Relaxed structures from a DFT study of CH3NH2 adsorbed on Si-terminated C54-TiSi2(111)

They can include metastable forms and reference structures, such as a clean host or a free molecule. Learned potentials proposed many of the starting structures, and made any amorphous part.

A slab (CH5NSi48Ti24), relaxed in rev-vdW-DF2 with the first 30 atoms held:
79
Lattice="11.8869 0 0 -3.2621 11.4608 0 0 0 25" pbc="T T F"
Si 0.07 2.651 6
Si 6.014 2.651 6
Si 2.945 6.471 6
Si 8.889 6.471 6
Si -0.123 10.292 6
Si 5.82 10.292 6
Si 3.042 1.896 6.934
Si 8.986 1.896 6.934
Si -0.026 5.716 6.934
Si 5.917 5.716 6.934
Si 2.849 9.536 6.934
Si 8.792 9.536 6.934
Ti 5.072 0.384 7.256
Ti 11.016 0.384 7.256
Ti 2.004 4.204 7.256
Ti 7.947 4.204 7.256
Ti -1.065 8.024 7.256
Ti 4.879 8.024 7.256
Ti -0.968 3.448 8.19
Ti 4.975 3.448 8.19
Ti 1.907 7.269 8.19
Ti 7.85 7.269 8.19
Ti -1.162 11.089 8.19
Ti 4.782 11.089 8.19
Si 1.062 1.936 8.512
Si 7.005 1.936 8.512
Si 3.937 5.757 8.512
Si 9.88 5.757 8.512
Si 0.868 9.577 8.512
Si 6.812 9.577 8.512
Si 3.995 1.215 9.455
Si 9.918 1.228 9.453
Si 0.928 5.03 9.456
Si 6.87 5.032 9.455
Si -2.15 8.86 9.458
Si 3.804 8.854 9.453
Si 2.924 3.454 9.724
Si 8.861 3.465 9.74
Si -0.154 7.272 9.733
Si 5.791 7.266 9.723
Si 2.728 11.1 9.739
Si 8.641 11.119 9.746
Si -0.055 2.691 10.517
Si 5.9 2.7 10.542
Si 2.825 6.517 10.539
Si 8.763 6.518 10.545
Si -0.214 10.364 10.548
Si 5.703 10.353 10.503
Ti 1.994 1.201 11.132
Ti -1.078 5.003 11.13
Ti 4.866 5.002 11.115
Ti 1.797 8.815 11.112
Ti 7.729 8.821 11.126
Ti 7.936 1.174 11.151
Ti 4.912 0.453 11.899
Ti 1.896 4.3 11.875
Ti 7.785 4.273 11.898
Ti -1.199 8.072 11.906
Ti 4.713 8.074 11.88
Ti 10.897 0.441 12.092
Si -2.266 10.37 12.114
Si 3.805 2.756 12.27
Si 9.732 2.769 12.262
Si 0.747 6.568 12.258
Si 6.679 6.572 12.253
Si 3.56 10.372 12.273
Si 0.163 2.779 12.845
Si 5.872 10.197 12.826
Si 6.135 2.608 12.904
Si 3.085 6.429 12.905
Si 9.018 6.426 12.905
Si 0.044 10.205 12.918
N 11.269 0.238 14.429
H 0.324 0.605 14.606
H 8.064 10.691 14.615
H 9.31 0.464 15.189
H 10.299 1.942 15.217
C 10.318 0.856 15.384
H 10.595 0.654 16.43

A slab (CH5NSi48Ti24), relaxed in rev-vdW-DF2 with the first 30 atoms held:
79
Lattice="11.8869 0 0 -3.2621 11.4608 0 0 0 25" pbc="T T F"
Si 0.07 2.651 6
Si 6.014 2.651 6
Si 2.945 6.471 6
Si 8.889 6.471 6
Si -0.123 10.292 6
Si 5.82 10.292 6
Si 3.042 1.896 6.934
Si 8.986 1.896 6.934
Si -0.026 5.716 6.934
Si 5.917 5.716 6.934
Si 2.849 9.536 6.934
Si 8.792 9.536 6.934
Ti 5.072 0.384 7.256
Ti 11.016 0.384 7.256
Ti 2.004 4.204 7.256
Ti 7.947 4.204 7.256
Ti -1.065 8.024 7.256
Ti 4.879 8.024 7.256
Ti -0.968 3.448 8.19
Ti 4.975 3.448 8.19
Ti 1.907 7.269 8.19
Ti 7.85 7.269 8.19
Ti -1.162 11.089 8.19
Ti 4.782 11.089 8.19
Si 1.062 1.936 8.512
Si 7.005 1.936 8.512
Si 3.937 5.757 8.512
Si 9.88 5.757 8.512
Si 0.868 9.577 8.512
Si 6.812 9.577 8.512
Si 4.002 1.21 9.458
Si 9.942 1.207 9.461
Si 0.931 5.024 9.453
Si 6.876 5.033 9.462
Si -2.136 8.848 9.461
Si 3.801 8.849 9.456
Si 2.924 3.448 9.727
Si 8.869 3.45 9.737
Si -0.145 7.271 9.726
Si 5.79 7.271 9.736
Si 2.729 11.095 9.731
Si 8.673 11.091 9.739
Si -0.049 2.699 10.548
Si 5.898 2.708 10.545
Si 8.778 6.519 10.542
Si -0.238 10.345 10.539
Si 5.704 10.343 10.543
Si 2.799 6.535 10.556
Ti 1.996 1.178 11.125
Ti 7.938 1.183 11.129
Ti -1.06 5.01 11.136
Ti 4.857 5.008 11.127
Ti 1.795 8.832 11.101
Ti 7.748 8.818 11.13
Ti 4.933 0.449 11.9
Ti 10.874 0.44 11.908
Ti 1.867 4.258 11.876
Ti 7.81 4.268 11.899
Ti -1.172 8.068 11.905
Ti 4.699 8.053 11.913
Si 3.81 2.747 12.27
Si 9.766 2.751 12.264
Si 0.867 6.576 12.287
Si 6.692 6.571 12.251
Si -2.315 10.374 12.255
Si 3.621 10.384 12.252
Si 0.221 2.606 12.911
Si 6.157 2.598 12.906
Si 9.031 6.427 12.902
Si 0.023 10.239 12.9
Si 5.955 10.209 12.9
Si 3.195 6.277 13.014
H 3.191 4.593 14.897
H 5.499 5.249 14.954
N 3.422 5.595 14.959
H 2.688 6.039 15.523
H 5.009 6.866 15.521
C 4.764 5.797 15.559
H 4.797 5.437 16.597

A slab (CH5NSi48Ti24), relaxed in rev-vdW-DF2 with the first 30 atoms held:
79
Lattice="11.8869 0 0 -3.2621 11.4608 0 0 0 25" pbc="T T F"
Si 0.07 2.651 6
Si 6.014 2.651 6
Si 2.945 6.471 6
Si 8.889 6.471 6
Si -0.123 10.292 6
Si 5.82 10.292 6
Si 3.042 1.896 6.934
Si 8.986 1.896 6.934
Si -0.026 5.716 6.934
Si 5.917 5.716 6.934
Si 2.849 9.536 6.934
Si 8.792 9.536 6.934
Ti 5.072 0.384 7.256
Ti 11.016 0.384 7.256
Ti 2.004 4.204 7.256
Ti 7.947 4.204 7.256
Ti -1.065 8.024 7.256
Ti 4.879 8.024 7.256
Ti -0.968 3.448 8.19
Ti 4.975 3.448 8.19
Ti 1.907 7.269 8.19
Ti 7.85 7.269 8.19
Ti -1.162 11.089 8.19
Ti 4.782 11.089 8.19
Si 1.062 1.936 8.512
Si 7.005 1.936 8.512
Si 3.937 5.757 8.512
Si 9.88 5.757 8.512
Si 0.868 9.577 8.512
Si 6.812 9.577 8.512
Si 3.991 1.214 9.452
Si 9.931 1.209 9.467
Si 0.925 5.034 9.457
Si 6.873 5.03 9.459
Si -2.145 8.853 9.457
Si 3.804 8.852 9.469
Si 2.919 3.454 9.738
Si 8.864 3.454 9.743
Si -0.15 7.275 9.736
Si 5.798 7.268 9.732
Si 2.73 11.096 9.746
Si 8.673 11.098 9.732
Si -0.049 2.705 10.538
Si 5.895 2.696 10.537
Si 2.824 6.525 10.545
Si 8.77 6.524 10.539
Si -0.241 10.342 10.541
Si 5.711 10.334 10.489
Ti 1.99 1.185 11.122
Ti -1.075 5.009 11.134
Ti 4.866 5.001 11.122
Ti 1.805 8.835 11.134
Ti 7.739 8.822 11.13
Ti 7.917 1.154 11.179
Ti 4.906 0.468 11.865
Ti 10.879 0.465 11.89
Ti 1.85 4.285 11.898
Ti 7.796 4.272 11.902
Ti -1.215 8.099 11.9
Ti 4.732 8.099 11.882
Si 3.786 2.761 12.269
Si 9.738 2.751 12.266
Si 0.739 6.587 12.268
Si 6.671 6.571 12.262
Si -2.335 10.399 12.257
Si 3.485 10.317 12.601
Si 5.901 10.285 12.81
Si 0.197 2.621 12.897
Si 6.121 2.627 12.896
Si 3.082 6.441 12.906
Si 9.009 6.434 12.898
Si -0.003 10.272 12.899
N 3.146 10.084 14.61
H 2.116 10.059 14.672
H 3.487 9.14 14.842
H 6.548 0.619 15.267
H 4.787 11.131 15.428
C 3.695 11.099 15.541
H 3.437 10.862 16.582

A slab (CH5NSi48Ti24), relaxed in rev-vdW-DF2 with the first 30 atoms held:
79
Lattice="11.8869 0 0 -3.2621 11.4608 0 0 0 25" pbc="T T F"
Si 0.07 2.651 6
Si 6.014 2.651 6
Si 2.945 6.471 6
Si 8.889 6.471 6
Si -0.123 10.292 6
Si 5.82 10.292 6
Si 3.042 1.896 6.934
Si 8.986 1.896 6.934
Si -0.026 5.716 6.934
Si 5.917 5.716 6.934
Si 2.849 9.536 6.934
Si 8.792 9.536 6.934
Ti 5.072 0.384 7.256
Ti 11.016 0.384 7.256
Ti 2.004 4.204 7.256
Ti 7.947 4.204 7.256
Ti -1.065 8.024 7.256
Ti 4.879 8.024 7.256
Ti -0.968 3.448 8.19
Ti 4.975 3.448 8.19
Ti 1.907 7.269 8.19
Ti 7.85 7.269 8.19
Ti -1.162 11.089 8.19
Ti 4.782 11.089 8.19
Si 1.062 1.936 8.512
Si 7.005 1.936 8.512
Si 3.937 5.757 8.512
Si 9.88 5.757 8.512
Si 0.868 9.577 8.512
Si 6.812 9.577 8.512
Si 4 1.202 9.455
Si 9.948 1.211 9.46
Si 0.933 5.026 9.463
Si 6.871 5.028 9.454
Si -2.137 8.847 9.461
Si 3.807 8.851 9.457
Si 8.86 3.448 9.738
Si 2.925 3.45 9.728
Si -0.146 7.269 9.739
Si 5.797 7.275 9.729
Si 2.728 11.089 9.724
Si 8.676 11.09 9.739
Si -0.041 2.695 10.539
Si 2.829 6.527 10.539
Si 8.771 6.519 10.543
Si -0.244 10.34 10.547
Si 5.707 10.346 10.548
Si 5.869 2.719 10.561
Ti 2.009 1.19 11.142
Ti 7.928 1.185 11.108
Ti -1.071 4.995 11.131
Ti 4.861 5.017 11.093
Ti 1.8 8.82 11.125
Ti 7.746 8.822 11.129
Ti 4.941 0.437 11.88
Ti 10.873 0.446 11.902
Ti 1.901 4.246 11.907
Ti 7.765 4.236 11.909
Ti -1.206 8.079 11.908
Ti 4.739 8.088 11.9
Si 9.744 2.745 12.273
Si 3.951 2.761 12.288
Si 0.755 6.552 12.253
Si 6.689 6.562 12.252
Si -2.316 10.392 12.267
Si 3.625 10.385 12.253
Si 0.202 2.615 12.897
Si 3.095 6.415 12.899
Si 9.023 6.39 12.9
Si 0.026 10.246 12.908
Si 5.969 10.227 12.913
Si 6.299 2.429 13.012
H 7.585 1.042 14.647
N 6.84 1.721 14.871
H 6.056 1.176 15.25
H 8.147 3.292 15.361
C 7.316 2.748 15.829
H 6.501 3.456 16.022
H 7.651 2.295 16.772

A slab (CH5NSi48Ti24), relaxed in rev-vdW-DF2 with the first 30 atoms held:
79
Lattice="11.8869 0 0 -3.2621 11.4608 0 0 0 25" pbc="T T F"
Si 0.07 2.651 6
Si 6.014 2.651 6
Si 2.945 6.471 6
Si 8.889 6.471 6
Si -0.123 10.292 6
Si 5.82 10.292 6
Si 3.042 1.896 6.934
Si 8.986 1.896 6.934
Si -0.026 5.716 6.934
Si 5.917 5.716 6.934
Si 2.849 9.536 6.934
Si 8.792 9.536 6.934
Ti 5.072 0.384 7.256
Ti 11.016 0.384 7.256
Ti 2.004 4.204 7.256
Ti 7.947 4.204 7.256
Ti -1.065 8.024 7.256
Ti 4.879 8.024 7.256
Ti -0.968 3.448 8.19
Ti 4.975 3.448 8.19
Ti 1.907 7.269 8.19
Ti 7.85 7.269 8.19
Ti -1.162 11.089 8.19
Ti 4.782 11.089 8.19
Si 1.062 1.936 8.512
Si 7.005 1.936 8.512
Si 3.937 5.757 8.512
Si 9.88 5.757 8.512
Si 0.868 9.577 8.512
Si 6.812 9.577 8.512
Si 3.995 1.211 9.455
Si 9.94 1.208 9.457
Si 0.927 5.032 9.452
Si 6.862 5.039 9.459
Si -2.143 8.855 9.454
Si 3.781 8.868 9.454
Si 2.916 3.445 9.724
Si 8.858 3.451 9.732
Si -0.148 7.28 9.739
Si 5.765 7.299 9.744
Si 2.724 11.104 9.743
Si 8.675 11.094 9.724
Si -0.05 2.696 10.538
Si 5.887 2.696 10.546
Si 2.822 6.528 10.498
Si 8.797 6.543 10.548
Si -0.237 10.34 10.542
Si 5.694 10.326 10.517
Ti 1.992 1.182 11.115
Ti 7.933 1.18 11.132
Ti -1.079 4.993 11.111
Ti 4.853 5.002 11.124
Ti 7.745 8.84 11.132
Ti 1.798 8.813 11.15
Ti 4.907 0.454 11.9
Ti 10.911 0.481 11.874
Ti 1.84 4.258 11.879
Ti 7.815 4.25 11.903
Ti -1.228 8.094 11.899
Si 6.748 6.548 12.114
Ti 4.766 8.069 12.091
Si 9.759 2.746 12.257
Si 3.802 2.754 12.258
Si 0.679 6.551 12.274
Si -2.333 10.396 12.27
Si 3.585 10.404 12.279
Si 2.991 6.396 12.82
Si 5.898 10.446 12.843
Si 0.211 2.612 12.904
Si 6.142 2.61 12.906
Si 9.056 6.381 12.917
Si -0.004 10.249 12.904
N 5.142 7.914 14.457
H 6.014 8.441 14.58
H 6 6.019 14.846
H 4.403 8.518 14.835
H 4.267 6.138 15.216
C 5.225 6.674 15.266
H 5.46 6.89 16.319
